Relaxed surfaces of NCa3Cl3 (I4132)

Miller indices refer to the conventional cell with roughly a = 10.8 Å. A slab's termination, or an adsorbate's site, needn't be the most stable one. Unless it was free, the lattice is the bulk crystal's, which may come from another functional.

A (100) slab (24 Ca, 24 Cl and 8 N atoms), relaxed in r2SCAN:
56
Lattice="10.733 0 0 0 10.733 0 0 0 23.4701" pbc="T T F"
Cl 9.453 1.261 7.004
Cl 1.28 4.106 7.004
Ca 1.26 0.962 7.62
Ca 9.473 4.405 7.62
Cl 4.048 6.738 7.574
Cl 6.685 9.362 7.574
Cl 3.915 1.316 7.688
Cl 6.818 4.05 7.688
Ca 1.094 6.926 7.679
Ca 9.639 9.174 7.679
Ca 6.998 6.698 8.008
N 9.428 6.744 7.963
N 1.305 9.355 7.963
Ca 3.735 9.402 8.008
Ca 9.242 6.766 10.282
Ca 1.491 9.333 10.282
Cl 6.725 1.34 10.362
Cl 1.275 1.372 10.357
Cl 4.008 4.027 10.362
Cl 9.458 3.995 10.357
Cl 1.39 6.607 10.38
N 6.703 6.72 10.417
Ca 4.237 6.896 10.384
Ca 6.496 9.203 10.384
N 4.03 9.379 10.417
Cl 9.343 9.493 10.38
Ca 4.017 1.142 10.565
Ca 6.716 4.224 10.565
Ca 6.716 6.509 12.905
Ca 4.017 9.591 12.905
Cl 9.343 1.24 13.09
N 4.03 1.354 13.053
Ca 6.496 1.53 13.086
Ca 4.237 3.837 13.086
N 6.703 4.013 13.053
Cl 1.39 4.126 13.09
Cl 4.008 6.706 13.108
Cl 9.458 6.738 13.113
Cl 1.275 9.361 13.113
Cl 6.725 9.393 13.108
Ca 1.491 1.4 13.188
Ca 9.242 3.967 13.188
Ca 3.735 1.331 15.462
N 1.305 1.378 15.507
Ca 6.998 4.035 15.462
N 9.428 3.989 15.507
Ca 9.639 1.559 15.791
Ca 1.094 3.807 15.791
Cl 6.818 6.683 15.782
Cl 3.915 9.416 15.782
Cl 6.685 1.371 15.896
Cl 4.048 3.995 15.896
Ca 9.473 6.328 15.85
Ca 1.26 9.771 15.85
Cl 1.28 6.627 16.466
Cl 9.453 9.472 16.466

A (110) slab (24 Ca, 24 Cl and 8 N atoms), relaxed in r2SCAN:
56
Lattice="9.295 0 0 -3.0983 8.7634 0 0 0 30.2281" pbc="T T F"
Cl 4.046 1.716 6.953
Cl -0.623 5.661 7.5
Ca 0.486 8.078 7.862
Cl 5.4 4.442 9.346
Cl 8.474 2.255 9.396
Cl 2.358 6.617 9.374
Ca 3.541 2.125 9.561
Ca -1.991 6.679 9.629
N -0.63 8.666 9.726
Ca 0.672 4.446 9.756
Ca 0.969 1.143 11.107
Cl 5.439 1.126 11.255
N 2.294 3.331 11.269
Ca 0.593 7.605 11.35
Cl 5.376 7.669 11.262
Ca 6.956 3.524 11.429
N -0.786 5.46 11.362
Ca 3.861 5.229 11.453
Ca 0.753 4.348 12.953
Ca 3.849 2.433 13.054
Ca 6.941 6.323 13.081
Cl 8.488 2.147 13.218
N 5.392 4.372 13.21
Cl 2.246 0.043 13.3
Cl 2.341 6.559 13.285
Cl 5.397 1.055 15.089
Cl 2.294 3.249 15.139
Ca 6.716 3.43 15.088
Ca 4.093 5.284 15.14
Cl -0.769 5.465 15.124
Cl 5.409 7.67 15.104
Cl 8.502 2.203 16.943
Cl -0.708 8.705 16.928
N 5.423 4.35 17.018
Cl 2.294 6.527 17.01
Ca 6.747 6.461 17.147
Ca 4.109 2.249 17.174
Ca 3.848 8.732 17.275
Ca 6.741 3.192 18.775
Ca 4.102 5.542 18.799
Ca 0.776 0.903 18.878
N 5.41 7.652 18.866
N 5.474 1.083 18.959
Cl 2.347 3.312 18.973
Cl -0.758 5.434 18.966
Ca 0.755 7.868 19.121
N 2.184 0.104 20.502
Ca 3.967 8.688 20.472
Ca -2.334 6.922 20.599
Ca 3.921 1.856 20.667
Cl 2.4 6.55 20.833
Cl -0.744 2.239 20.854
Cl 5.486 4.381 20.882
Ca 1.258 0.96 22.366
Cl 5.545 7.872 22.728
Cl 3.368 2.195 23.275

A (310) slab (48 Ca, 48 Cl and 16 N atoms), relaxed in r2SCAN:
112
Lattice="10.733 0 0 -5.3665 16.9703 0 0 0 28.6357" pbc="T T F"
Cl 3.752 10.402 7.193
Cl 1.391 15.48 7.39
Cl -4.121 15.437 7.485
Cl 4.005 1.137 7.842
Ca 3.989 15.668 7.92
Cl -1.077 9.334 8.313
Ca 1.006 1.013 8.405
Ca 6.882 1.149 8.457
Ca 1.543 9.894 8.49
Cl 1.278 3.62 8.601
N 9.373 0.889 8.685
Ca 9.163 3.209 9.135
Cl 6.742 11.923 9.107
Ca 4.36 3.383 9.171
Ca 3.775 12.193 9.215
N 6.705 3.32 9.469
Ca -1.061 11.782 9.478
N 1.354 11.887 9.543
Ca 1.478 14.244 9.908
Cl -1.36 5.965 9.96
Cl -1.376 14.448 9.959
N 4.019 14.47 10.027
Cl 4.025 5.883 10.061
Ca -4.245 14.42 10.201
Ca 6.684 5.606 10.259
Cl 6.726 8.471 10.821
Ca 3.949 16.914 10.818
Cl 1.445 8.503 10.917
Cl 1.224 16.962 10.914
Cl 1.357 0.069 10.981
Ca -1.295 8.634 11.128
Ca 6.751 2.753 11.719
Cl 4.084 11.018 11.666
Ca 1.185 11.168 11.717
Cl 3.988 2.501 11.783
Cl 9.482 2.617 11.8
N -1.364 11.042 11.774
Ca 6.917 11.244 11.769
Ca 4.214 13.66 12.375
Ca -1.558 13.429 12.522
Cl 1.354 5.064 12.596
N -4.035 13.61 12.588
Cl 1.329 13.714 12.627
N 6.718 5.112 12.653
Ca -1.525 5.309 12.664
Ca 4.234 5.029 12.805
Ca 6.914 7.457 13.379
N -1.322 7.648 13.436
Cl 4.036 7.656 13.469
Cl -1.34 16.131 13.484
Cl 3.988 16.133 13.543
Ca -4.04 15.87 13.63
Ca 1.156 7.56 13.653
Ca -1.36 10.059 14.03
Cl 6.731 1.673 14.302
Cl 1.365 10.207 14.333
Cl 6.668 10.186 14.275
Cl 1.302 1.694 14.361
Ca 4.007 1.82 14.606
Ca 6.522 4.319 14.982
Ca -4.04 12.979 15.005
Cl 3.988 12.716 15.093
Cl -1.331 4.223 15.167
N 4.044 4.231 15.2
Cl -1.34 12.719 15.152
Ca 1.547 4.422 15.256
Ca -1.133 6.85 15.831
Ca 3.842 6.57 15.971
N 1.352 6.767 15.982
Cl 6.72 6.815 16.04
Cl 1.329 15.136 16.009
N -4.035 15.239 16.048
Ca -1.558 15.42 16.113
Ca 4.214 15.19 16.261
Cl 4.116 9.262 16.836
Ca 1.551 0.635 16.867
Ca 6.552 0.711 16.919
N 4.002 0.837 16.862
Ca 1.385 9.126 16.917
Cl -1.379 9.378 16.853
Cl 9.45 0.861 16.97
Ca 4.071 3.245 17.508
Cl 6.812 3.376 17.718
Cl 6.723 11.811 17.655
Cl 1.224 11.888 17.722
Cl 1.359 3.408 17.815
Ca 3.949 11.936 17.818
Ca 1.318 6.273 18.376
Ca -4.245 14.43 18.434
Cl -1.341 5.996 18.574
N 4.019 14.38 18.609
Cl 4.006 5.914 18.676
Cl -1.376 14.402 18.677
Ca 1.478 14.606 18.727
N 1.354 16.963 19.092
Ca 4.306 0.098 19.158
N 1.339 8.559 19.166
Ca 3.775 16.657 19.421
Ca -1.006 8.497 19.464
Ca 3.796 8.67 19.501
Cl -3.991 16.927 19.529
Cl 6.645 8.26 20.035
N 4.006 10.991 19.951
Ca 6.909 1.986 20.146
Ca 1.516 10.73 20.179
Ca 6.373 10.866 20.23
Cl 4.29 2.545 20.323
Ca 3.989 13.182 20.715
Cl -1.362 10.742 20.793
Cl -4.121 13.413 21.151
Cl 1.391 13.369 21.245
Cl 9.118 1.477 21.443

A (411) slab (60 Ca, 60 Cl and 20 N atoms), relaxed in r2SCAN with the first 50 atoms held:
140
Lattice="15.1787 0 0 -7.5893 16.0994 0 0 0 27.718" pbc="T T F"
Ca 7.731 14.825 11.565
Ca 1.756 8.43 11.726
Cl 13.267 0.468 11.947
Ca -1.897 8.23 11.867
N 1.897 0.447 11.962
Cl 5.707 0.454 11.986
Cl 9.487 0.475 11.971
Ca 9.628 8.297 12.103
Ca 0.283 2.236 12.594
Ca 3.512 2.236 12.594
Cl -3.78 10.307 12.579
Cl -0.015 10.293 12.619
Cl 3.809 10.265 12.609
Cl 7.575 10.279 12.57
Ca 2.039 12.275 13.085
N 1.897 4.025 13.227
Cl 5.707 4.018 13.202
Cl 9.487 3.997 13.217
Cl 13.267 4.004 13.241
Ca 5.692 12.341 13.321
Ca 9.345 12.141 13.462
Ca 0.142 5.747 13.623
Ca 11.242 6.014 13.717
Cl -3.765 13.863 13.859
Cl -0.029 13.863 13.859
N 3.795 13.863 13.859
N 7.589 13.863 13.859
Ca 3.653 5.613 14.001
Ca 7.731 5.88 14.095
Ca -5.834 15.585 14.256
Ca 5.692 15.385 14.397
Cl -1.883 7.609 14.516
Cl 1.897 7.63 14.501
Cl 5.677 7.623 14.477
N 9.487 7.603 14.491
Ca 2.039 15.452 14.633
Cl -0.015 1.349 15.148
Cl 3.809 1.321 15.139
Cl 7.575 1.335 15.099
Cl 11.399 1.362 15.109
Ca -4.078 9.391 15.124
Ca 7.872 9.391 15.124
Ca 2.039 3.331 15.615
Cl -1.883 11.173 15.732
Cl 1.897 11.152 15.747
Cl 5.677 11.159 15.771
N 9.487 11.18 15.756
Ca 5.692 3.397 15.851
Ca 9.345 3.197 15.992
Ca 7.731 12.902 16.153
Cl -3.569 13.088 6.405
Ca 10.595 4.877 7.352
Cl 5.546 6.483 7.374
Cl 0.035 12.216 7.387
Cl -2.08 6.043 7.927
Cl 1.897 5.851 8.153
Ca -5.165 14.12 8.183
Ca -1.845 14.238 8.189
Ca 1.614 14.002 8.53
N 9.596 6.232 8.55
Ca 7.689 7.432 8.634
Ca 3.622 7.888 8.737
Cl 7.756 15.482 8.692
Cl 3.691 15.657 8.708
Cl 5.575 9.712 8.871
Ca 0.208 7.687 9.073
N -3.707 15.611 9.079
N -0.034 15.577 9.069
Cl 7.582 3.226 9.18
Ca 11.173 7.692 9.158
Ca 5.69 1.049 9.316
Cl -1.854 9.46 9.332
Ca 9.147 1.118 9.355
Cl 11.251 3.204 9.405
Cl 9.265 9.509 9.531
Ca 2.085 1.039 9.636
N 1.906 9.312 9.641
Cl -0.031 3.09 9.984
Cl 3.797 3.127 9.973
Ca 0.345 11.129 9.953
Ca 3.503 11.078 10.036
Ca 9.579 5.129 10.531
Cl -1.937 12.852 10.578
Cl 5.703 12.954 10.64
Ca -1.931 5.213 10.713
Cl -5.663 12.921 10.676
N 1.927 12.939 10.667
Ca 1.737 4.986 10.883
Ca 0.04 14.621 11.18
N -0.052 6.67 11.281
Cl 3.843 6.69 11.292
Ca -3.868 14.915 11.27
Cl 7.494 6.686 11.355
N 11.426 6.748 11.4
Ca 3.65 14.535 11.42
Cl -0.159 4.884 16.251
Ca 3.655 13.178 16.288
N 3.79 4.893 16.353
N 7.572 4.952 16.407
Ca -3.872 12.816 16.44
Cl 11.452 4.913 16.47
Ca 0.051 13.095 16.537
Ca 9.32 6.633 16.828
Ca 5.599 6.463 17.034
Cl -5.668 14.793 17.031
N 1.922 14.783 17.048
Cl 5.698 14.784 17.078
Cl -1.933 14.867 17.134
Ca 1.991 6.407 17.198
Ca 11.046 0.49 17.662
Cl 7.595 8.548 17.738
Ca 7.898 0.513 17.774
Cl -3.769 8.512 17.754
Cl 3.556 8.423 18.039
Cl 1.935 1.944 18.133
N 9.503 2.297 18.078
Ca 9.665 10.594 18.078
Cl 5.707 2.181 18.367
Ca 1.616 10.476 18.373
Ca -1.92 10.63 18.407
Ca 7.744 3.992 18.63
N -3.707 12.134 18.639
N -0.024 12.132 18.648
Ca -0.003 3.665 18.707
Ca 3.532 4.078 18.723
Cl -0.108 8.439 18.871
Cl 13.073 1.78 19.033
Ca 11.132 3.654 18.98
Cl 3.704 12.085 18.996
Cl 7.761 12.263 19.026
N 1.586 5.182 19.081
Ca 1.615 13.711 19.186
Ca -1.837 13.509 19.53
Ca -5.163 13.621 19.534
Cl 5.667 5.544 19.648
Cl 9.567 5.745 19.581
Cl 0.045 15.506 20.334
Cl -1.715 5.06 20.382
Ca 0.638 6.398 20.477
Cl -3.562 14.624 21.329
